Relaxed structures from a DFT study of F at the Σ5 (310)[001] symmetric tilt grain boundary in bcc Mo

They can include metastable forms and reference structures, such as a clean host or a free molecule. Learned potentials proposed many of the starting structures, and made any amorphous part.

A slab (FMo130), relaxed in r2SCAN with the first 15 atoms held:
131
Lattice="7.8769 4.9818 0 -7.8769 4.9818 0 0 0 37.72" pbc="T T F"
Mo -1.161 1.522 17.173
Mo 1.989 1.522 17.173
Mo -2.737 6.504 17.173
Mo 0.414 6.504 17.173
Mo 3.565 6.504 17.173
Mo -4.721 4.457 18.357
Mo -1.57 4.457 18.357
Mo 1.581 4.457 18.357
Mo 4.732 4.457 18.357
Mo 0.005 9.439 18.357
Mo -1.973 1.498 19.564
Mo 1.178 1.498 19.564
Mo -3.548 6.48 19.564
Mo -0.397 6.48 19.564
Mo 2.754 6.48 19.564
Mo -2.822 3.406 6.492
Mo 0.329 3.406 6.492
Mo 3.48 3.406 6.492
Mo -1.247 8.388 6.492
Mo 1.904 8.388 6.492
Mo -1.25 1.57 7.281
Mo 1.901 1.57 7.281
Mo -2.825 6.552 7.281
Mo 0.326 6.552 7.281
Mo 3.476 6.552 7.281
Mo -4.402 4.504 8.245
Mo -1.251 4.504 8.245
Mo 1.9 4.504 8.245
Mo 5.05 4.504 8.245
Mo 0.324 9.486 8.245
Mo -2.824 2.497 9.289
Mo 0.327 2.497 9.289
Mo 3.478 2.497 9.289
Mo -1.248 7.479 9.289
Mo 1.902 7.479 9.289
Mo -5.976 5.486 10.256
Mo -2.825 5.486 10.256
Mo 0.326 5.486 10.256
Mo 3.477 5.486 10.256
Mo 6.627 5.486 10.256
Mo -4.398 3.504 11.27
Mo -1.247 3.504 11.27
Mo 1.903 3.504 11.27
Mo 5.054 3.504 11.27
Mo 0.328 8.486 11.27
Mo 0.322 1.514 12.264
Mo -4.405 6.496 12.264
Mo -1.254 6.496 12.264
Mo 1.897 6.496 12.264
Mo 5.048 6.496 12.264
Mo -5.981 4.505 13.257
Mo -2.83 4.505 13.257
Mo 0.321 4.505 13.257
Mo 3.472 4.505 13.257
Mo 6.623 4.505 13.257
Mo -1.252 2.519 14.248
Mo 1.899 2.519 14.248
Mo -2.827 7.501 14.248
Mo 0.324 7.501 14.248
Mo 3.474 7.501 14.248
Mo 0.328 0.51 15.247
Mo -4.398 5.492 15.247
Mo -1.247 5.492 15.247
Mo 1.904 5.492 15.247
Mo 5.055 5.492 15.247
Mo -2.84 3.519 16.248
Mo 0.311 3.52 16.249
Mo 3.461 3.519 16.249
Mo -1.265 8.501 16.249
Mo 1.886 8.501 16.249
Mo -3.456 3.492 20.467
Mo -0.306 3.493 20.467
Mo 2.845 3.492 20.467
Mo -1.881 8.474 20.467
Mo 1.27 8.474 20.467
Mo -0.319 0.479 21.474
Mo -5.046 5.46 21.474
Mo -1.895 5.46 21.474
Mo 1.256 5.46 21.473
Mo 4.407 5.461 21.474
Mo -1.888 2.491 22.485
Mo 1.262 2.492 22.485
Mo -3.464 7.473 22.485
Mo -0.313 7.473 22.485
Mo 2.838 7.473 22.485
Mo -6.61 4.476 23.461
Mo -3.459 4.475 23.461
Mo -0.309 4.475 23.462
Mo 2.842 4.475 23.461
Mo 5.993 4.476 23.461
Mo -0.309 1.485 24.461
Mo -5.037 6.466 24.46
Mo -1.885 6.466 24.457
Mo 1.266 6.466 24.456
Mo 4.418 6.466 24.461
Mo -5.044 3.482 25.462
Mo -1.893 3.483 25.463
Mo 1.26 3.483 25.463
Mo 4.412 3.482 25.462
Mo -0.316 8.463 25.467
Mo -6.617 5.469 26.451
Mo -3.465 5.469 26.452
Mo -0.316 5.468 26.454
Mo 2.833 5.47 26.452
Mo 5.985 5.469 26.451
Mo -3.462 2.466 27.455
Mo -0.311 2.465 27.462
Mo 2.842 2.466 27.454
Mo -1.887 7.449 27.456
Mo 1.265 7.45 27.455
Mo -5.04 4.461 28.432
Mo -1.886 4.458 28.431
Mo 1.265 4.458 28.43
Mo 4.419 4.461 28.432
Mo -0.311 9.451 28.438
Mo -1.882 1.482 29.481
Mo 1.26 1.484 29.481
Mo -3.471 6.463 29.478
Mo -0.311 6.469 29.484
Mo 2.848 6.463 29.479
Mo -3.476 3.545 30.431
Mo -0.316 3.526 30.426
Mo 2.844 3.543 30.43
Mo -1.881 8.521 30.424
Mo 1.248 8.522 30.422
Mo -5.018 5.379 31.228
Mo -1.877 5.369 31.225
Mo 1.254 5.369 31.224
Mo 4.394 5.377 31.228
Mo -0.31 0.417 31.368
F -0.306 0.852 33.207

A slab (FMo129), relaxed in r2SCAN with the first 15 atoms held:
130
Lattice="7.8769 4.9818 0 -7.8769 4.9818 0 0 0 37.72" pbc="T T F"
Mo -1.161 1.522 17.173
Mo 1.989 1.522 17.173
Mo -2.737 6.504 17.173
Mo 0.414 6.504 17.173
Mo 3.565 6.504 17.173
Mo -4.721 4.457 18.357
Mo -1.57 4.457 18.357
Mo 1.581 4.457 18.357
Mo 4.732 4.457 18.357
Mo 0.005 9.439 18.357
Mo -1.973 1.498 19.564
Mo 1.178 1.498 19.564
Mo -3.548 6.48 19.564
Mo -0.397 6.48 19.564
Mo 2.754 6.48 19.564
Mo -2.822 3.407 6.492
Mo 0.329 3.407 6.492
Mo 3.48 3.407 6.492
Mo -1.247 8.389 6.492
Mo 1.904 8.389 6.492
Mo -1.25 1.571 7.282
Mo 1.901 1.571 7.281
Mo -2.825 6.553 7.282
Mo 0.325 6.553 7.282
Mo 3.476 6.553 7.281
Mo -4.402 4.505 8.245
Mo -1.251 4.505 8.245
Mo 1.9 4.505 8.245
Mo 5.05 4.505 8.245
Mo 0.324 9.487 8.245
Mo -2.824 2.498 9.289
Mo 0.327 2.498 9.289
Mo 3.478 2.498 9.289
Mo -1.248 7.48 9.289
Mo 1.902 7.48 9.289
Mo -5.976 5.487 10.256
Mo -2.825 5.487 10.256
Mo 0.326 5.487 10.256
Mo 3.476 5.487 10.256
Mo 6.627 5.487 10.256
Mo -4.398 3.505 11.27
Mo -1.247 3.505 11.27
Mo 1.903 3.505 11.27
Mo 5.054 3.505 11.27
Mo 0.328 8.487 11.27
Mo 0.322 1.515 12.264
Mo -4.404 6.497 12.264
Mo -1.254 6.497 12.264
Mo 1.897 6.497 12.265
Mo 5.048 6.497 12.265
Mo -5.98 4.506 13.257
Mo -2.83 4.506 13.258
Mo 0.321 4.506 13.257
Mo 3.472 4.506 13.257
Mo 6.623 4.506 13.257
Mo -1.252 2.52 14.249
Mo 1.899 2.52 14.249
Mo -2.827 7.502 14.249
Mo 0.324 7.502 14.248
Mo 3.474 7.502 14.248
Mo 0.329 0.511 15.246
Mo -4.397 5.493 15.246
Mo -1.247 5.493 15.247
Mo 1.904 5.493 15.247
Mo 5.055 5.492 15.247
Mo 0.31 3.52 16.249
Mo 3.461 3.52 16.248
Mo -1.265 8.502 16.25
Mo 1.886 8.502 16.249
Mo -2.84 3.52 16.25
Mo -3.456 3.493 20.47
Mo -0.305 3.492 20.471
Mo 2.846 3.492 20.468
Mo -1.881 8.474 20.465
Mo 1.269 8.475 20.469
Mo -0.319 0.478 21.476
Mo -5.044 5.461 21.477
Mo -1.895 5.461 21.474
Mo 1.254 5.46 21.476
Mo 4.405 5.46 21.476
Mo -1.889 2.492 22.486
Mo 1.259 2.49 22.482
Mo -3.466 7.472 22.488
Mo -0.313 7.471 22.487
Mo 2.838 7.471 22.48
Mo -6.615 4.477 23.463
Mo -3.464 4.473 23.467
Mo -0.312 4.471 23.468
Mo 2.84 4.474 23.462
Mo 5.99 4.471 23.46
Mo -0.312 1.476 24.455
Mo -5.038 6.467 24.466
Mo -1.886 6.465 24.457
Mo 1.262 6.468 24.466
Mo 4.414 6.46 24.457
Mo -5.04 3.48 25.453
Mo -1.891 3.482 25.48
Mo 1.254 3.48 25.458
Mo 4.412 3.48 25.468
Mo -0.32 8.459 25.467
Mo -6.619 5.469 26.463
Mo -3.465 5.463 26.451
Mo -0.326 5.461 26.458
Mo 2.829 5.465 26.451
Mo 5.984 5.468 26.453
Mo -3.47 2.469 27.433
Mo -0.32 2.473 27.436
Mo 2.837 2.463 27.463
Mo -1.896 7.438 27.468
Mo 1.256 7.443 27.463
Mo 1.251 4.447 28.44
Mo -5.027 4.454 28.425
Mo 4.415 4.474 28.428
Mo -0.316 9.444 28.433
Mo -1.878 4.467 28.505
Mo -3.475 6.468 29.449
Mo -1.877 1.48 29.5
Mo 1.261 1.494 29.498
Mo -0.275 6.463 29.453
Mo 2.866 6.505 29.459
Mo -3.547 3.53 30.335
Mo -0.283 3.477 30.39
Mo 2.856 3.566 30.387
Mo -1.896 8.51 30.435
Mo 1.242 8.492 30.424
Mo -5.06 5.434 31.204
Mo 1.211 5.407 31.244
Mo 4.418 5.391 31.223
Mo -0.358 0.31 31.256
F -0.112 4.271 32.373
